Relaxed structures from a DFT study of the aqueous cleavage of the Ge-Ge bond of Ge(GeH3)(OH)2-GeH3 (a cluster model of germanium) by OH⁻ with N(CH3)4⁺; 3 further explicit waters, its parts already together

They can include metastable forms and fragments. Learned potentials proposed many of the starting structures.

The reactants' complex (4 C, 3 Ge, 27 H, 1 N and 6 O atoms, singlet), relaxed in B3LYP-D4 in a continuum of water:
41
pbc="F F F"
O -0.184 -0.946 3.674
Ge 0.17 0.02 2.119
O -1.065 -0.439 0.947
Ge 2.42 -0.788 1.58
Ge -0.018 2.4 2.687
O -3.234 -1.476 2.113
C 1.296 1.27 -3.815
N 0.667 0.743 -2.561
C 0.765 1.777 -1.48
C 1.381 -0.502 -2.128
C -0.775 0.421 -2.819
O -0.346 -3.593 2.739
O -0.7 -2.856 0.033
O -2.596 1.56 0.154
H -1.05 -0.707 4.041
H -2.414 -1.08 1.695
H 3.228 -0.991 2.88
H 3.165 0.242 0.708
H 2.373 -2.128 0.819
H 0.922 2.762 3.858
H 0.363 3.276 1.476
H -1.465 2.746 3.1
H -2.917 -2.296 2.519
H 1.219 0.502 -4.593
H 2.348 1.499 -3.606
H 0.76 2.177 -4.119
H 0.289 1.38 -0.579
H 1.824 1.988 -1.294
H 0.245 2.682 -1.817
H 1.304 -1.244 -2.93
H 2.431 -0.252 -1.934
H 0.903 -0.875 -1.216
H -1.211 0.025 -1.896
H -1.288 1.341 -3.121
H -0.825 -0.327 -3.619
H -0.473 -3.418 1.78
H -0.297 -2.694 3.134
H -1.563 -3.153 -0.29
H -0.849 -1.9 0.339
H -2.003 0.805 0.46
H -2.802 2.049 0.963

The products' complex (4 C, 3 Ge, 27 H, 1 N and 6 O atoms, singlet), relaxed in B3LYP-D4 in a continuum of water:
41
pbc="F F F"
O 0.859 -2.879 -2.925
Ge 0.999 -1.511 -1.7
O 0.842 0.008 -2.536
Ge 3.027 -1.793 -0.374
Ge 0.204 -3.038 2.668
O -0.436 -1.893 -0.664
C 0.735 1.393 1.519
N -0.723 1.69 1.335
C -0.984 2.017 -0.104
C -1.11 2.854 2.194
C -1.527 0.487 1.729
O -1.465 0.802 -3.354
O -2.804 -0.808 -1.643
O 2.382 1.966 -1.72
H 1.519 -2.784 -3.629
H 0.546 -3.561 4.077
H 3.06 -3.192 0.269
H 4.242 -1.647 -1.312
H 3.117 -0.724 0.727
H -1.302 -2.736 2.594
H 0.567 -4.113 1.63
H 1.005 -1.758 2.392
H -1.277 -1.528 -1.03
H 0.911 1.151 2.574
H 1.31 2.279 1.226
H 1 0.541 0.884
H -0.67 1.166 -0.716
H -2.056 2.206 -0.23
H -0.403 2.907 -0.369
H -2.177 3.058 2.044
H -0.914 2.595 3.242
H -0.51 3.722 1.897
H -1.226 -0.352 1.093
H -1.322 0.261 2.781
H -2.589 0.718 1.585
H -0.54 0.475 -3.06
H -1.542 0.557 -4.287
H -3.307 -1.466 -2.144
H -2.399 -0.214 -2.331
H 3.155 1.944 -2.301
H 1.801 1.2 -2.033

An intermediate (4 C, 3 Ge, 27 H, 1 N and 6 O atoms, singlet), relaxed in B3LYP-D4 in a continuum of water:
41
pbc="F F F"
O -2.302 2.802 -0.829
Ge -1.532 1.24 0.228
O -3.158 1.129 1.135
Ge -1.308 0.102 -1.929
Ge 0.129 2.686 1.302
O -4.743 2.17 -1.747
C 2.539 0.101 -0.867
N 2.925 -0.982 0.094
C 2.82 -0.462 1.496
C 2.002 -2.152 -0.075
C 4.334 -1.413 -0.178
O -4.478 -1.154 0.268
O -0.984 -0.396 1.207
O -2.099 -2.67 0.456
H -2.393 3.594 -0.278
H -3.711 1.875 0.856
H -0.445 0.951 -2.889
H -2.691 -0.075 -2.593
H -0.652 -1.291 -1.827
H 0.67 2.082 2.618
H -0.494 4.064 1.633
H 1.338 2.944 0.376
H -3.83 2.41 -1.412
H 1.519 0.425 -0.635
H 3.236 0.938 -0.746
H 2.592 -0.3 -1.886
H 1.783 -0.16 1.677
H 3.113 -1.262 2.186
H 3.491 0.399 1.599
H 0.979 -1.819 0.127
H 2.089 -2.517 -1.105
H 2.299 -2.933 0.635
H 4.392 -1.783 -1.209
H 4.995 -0.548 -0.044
H 4.598 -2.208 0.529
H -3.724 -1.785 0.271
H -4.063 -0.317 0.584
H -1.014 -0.26 2.166
H -4.84 1.233 -1.521
H -1.647 -1.822 0.754
H -1.737 -2.837 -0.427

An intermediate (4 C, 3 Ge, 27 H, 1 N and 6 O atoms, singlet), relaxed in B3LYP-D4 in a continuum of water:
41
pbc="F F F"
O -1.689 -0.73 -3.499
Ge -1.494 -0.449 -1.707
O -0.2 -1.63 -1.27
Ge -3.559 -0.633 -0.431
Ge -0.705 -3 1.746
O -0.817 1.204 -1.68
C 1.187 2.644 2.149
N 0.824 1.19 2.16
C -0.651 1.043 1.933
C 1.188 0.591 3.484
C 1.568 0.48 1.069
O 0.283 0.171 -5.177
O 1.589 1.265 -2.981
O 2.414 -1.078 -1.755
H -2.003 -1.626 -3.703
H -0.353 -2.043 -0.366
H -4.628 0.206 -1.149
H -3.956 -2.116 -0.41
H -3.313 -0.108 0.988
H 0.457 -2.955 2.847
H -1.095 -4.528 2.033
H -1.821 -2.398 2.723
H 0.069 1.261 -2.13
H 2.267 2.735 2.318
H 0.631 3.148 2.948
H 0.917 3.062 1.173
H -0.901 1.494 0.967
H -0.896 -0.025 1.924
H -1.181 1.552 2.747
H 0.911 -0.47 3.473
H 2.269 0.703 3.631
H 0.638 1.122 4.27
H 1.287 0.927 0.109
H 2.643 0.595 1.248
H 1.283 -0.578 1.09
H -0.465 -0.162 -4.621
H -0.119 0.81 -5.783
H 1.993 0.461 -2.578
H 1.217 0.944 -3.835
H 1.475 -1.337 -1.569
H 2.738 -1.74 -2.384
